Relaxed structures: Cu3VS3Se

In Cu3VS3Se, one S atom in 12 was replaced by Cl or As. All runs used one cell of 32 atoms, in which the atoms and the lattice relaxed.

Cl substituting for S in Cu3VS3Se (R3m), 1 in 12, spin-polarized, relaxed in r2SCAN:
32
Lattice="-0.0019 0.0011 -9.2914 0.0374 9.0154 3.0961 7.7533 -4.4764 3.0993" pbc="T T T"
Cu 1.964 1.163 -6.189
S 5.939 -3.429 -5.365
Se -0.001 0 -5.372
S 3.91 0.222 -5.404
S 2.066 3.307 -5.38
V 7.732 -4.464 -4.613
V 3.877 2.296 -4.636
Cu 4.249 0.134 -3.201
Cu 5.783 -3.339 -3.094
Cu 1.881 3.378 -3.112
Cu 5.862 3.453 -3.102
Cl 1.998 -1.153 -2.257
S 5.718 -1.213 -2.259
Se 3.9 2.291 -2.287
S 7.764 2.472 -2.261
S 1.801 5.518 -2.308
V 3.868 -2.233 -1.511
Cu 2.046 5.269 -0.105
Cu 5.852 -1.034 0.011
Cu 7.765 2.257 0.007
Cu 1.903 -1.099 0.14
Se 3.877 -2.238 0.825
S 7.728 -2.047 0.823
S 1.779 1.056 0.835
S 5.96 1.097 0.815
S 3.947 4.67 0.837
V 7.74 0.034 1.559
Cu 7.731 -2.265 3.094
Cu 5.806 1.221 3.083
Cu 3.859 4.465 3.107
Se 7.756 0.016 3.909
S 5.674 3.346 3.919

Cl substituting for S in Cu3VS3Se (R3m), 1 in 12, spin-polarized, relaxed in PBEsol:
32
Lattice="-0.005 0.0029 -9.1485 0.0184 8.8924 3.0467 7.6784 -4.4331 3.0551" pbc="T T T"
Cu 1.941 1.139 -6.095
S 5.868 -3.388 -5.3
S 3.852 0.176 -5.323
S 2.024 3.267 -5.306
V 3.827 2.249 -4.557
V 7.659 -4.422 -4.545
Cu 4.104 0.082 -3.114
Cu 1.865 3.34 -3.056
Cu 5.79 3.381 -3.051
Cu 5.731 -3.309 -3.048
Cl 1.977 -1.141 -2.255
S 1.792 5.468 -2.276
Se 7.673 -4.43 -2.205
S 5.669 -1.196 -2.24
Se 3.844 2.25 -2.209
S 7.675 2.393 -2.243
V 3.83 -2.211 -1.502
Cu 1.999 5.297 -0.067
Cu 5.792 -1.045 0.007
Cu 7.681 2.209 0.007
Cu 1.893 -1.093 0.123
Se 3.844 -2.22 0.833
S 7.655 -2.055 0.8
S 1.784 1.05 0.804
S 5.879 1.072 0.796
S 3.889 4.58 0.806
V 7.663 0.021 1.544
Cu 5.737 1.174 3.046
Cu 7.664 -2.245 3.05
Cu 3.82 4.399 3.053
S 5.625 3.291 3.847
Se 7.67 0.005 3.893

As substituting for S in Cu3VS3Se (R3m), 1 in 12, relaxed in r2SCAN:
32
Lattice="0.012 -0.0069 -9.2586 0.0116 8.9744 3.093 7.7427 -4.4703 3.0727" pbc="T T T"
Cu 1.976 1.148 -6.166
S 5.957 -3.439 -5.357
S 3.898 0.187 -5.367
S 2.104 3.289 -5.367
Se 0.012 -0.007 -5.339
S 0.02 6.902 -5.337
V 7.749 -4.474 -4.603
V 3.901 2.257 -4.62
Cu 5.784 -3.34 -3.093
Cu 3.918 -0.018 -3.108
Cu 1.909 3.375 -3.101
Cu 5.861 3.405 -3.096
S 5.687 -1.204 -2.278
As 1.963 -1.133 -2.331
Se 3.895 2.25 -2.283
S 0.011 2.396 -2.272
S 1.799 5.505 -2.274
V 3.873 -2.236 -1.53
Cu 1.907 -1.101 0.039
Cu 5.851 -1.1 -0.01
Cu 7.749 2.219 0
Cu 1.986 5.59 -0.015
Se 3.887 -2.244 0.824
S 1.787 1.035 0.829
S 5.958 1.037 0.799
Se 0.011 4.476 0.81
S 3.898 4.651 0.815
V 7.75 -0.003 1.546
Cu 7.736 -2.275 3.07
Cu 5.786 1.163 3.064
Cu 3.89 4.458 3.083
S 5.684 3.297 3.893

As substituting for S in Cu3VS3Se (R3m), 1 in 12, relaxed in PBEsol:
32
Lattice="0.0146 -0.0084 -9.1353 0.0129 8.8737 3.0533 7.6509 -4.4173 3.0287" pbc="T T T"
Cu 1.954 1.135 -6.083
S 5.87 -3.389 -5.296
S 3.856 0.165 -5.308
S 2.066 3.263 -5.308
S 0.024 6.804 -5.276
Se 0.018 -0.01 -5.233
V 3.86 2.233 -4.559
V 7.66 -4.422 -4.542
Cu 3.878 -0.014 -3.069
Cu 1.889 3.334 -3.06
Cu 5.793 3.368 -3.053
Cu 5.72 -3.303 -3.048
S 5.639 -1.182 -2.259
As 1.909 -1.102 -2.32
S 0.013 2.345 -2.252
S 1.797 5.452 -2.255
Se 3.851 2.223 -2.223
V 3.827 -2.209 -1.512
Cu 1.885 -1.088 0.041
Cu 5.78 -1.09 -0.012
Cu 7.658 2.197 -0.001
Cu 1.964 5.523 -0.016
Se 3.841 -2.218 0.84
S 1.783 1.034 0.806
S 5.871 1.036 0.774
Se 0.013 4.427 0.83
S 3.856 4.581 0.794
V 7.66 -0.002 1.523
Cu 7.643 -2.245 3.029
Cu 5.721 1.153 3.022
Cu 3.847 4.413 3.042
S 5.639 3.273 3.83
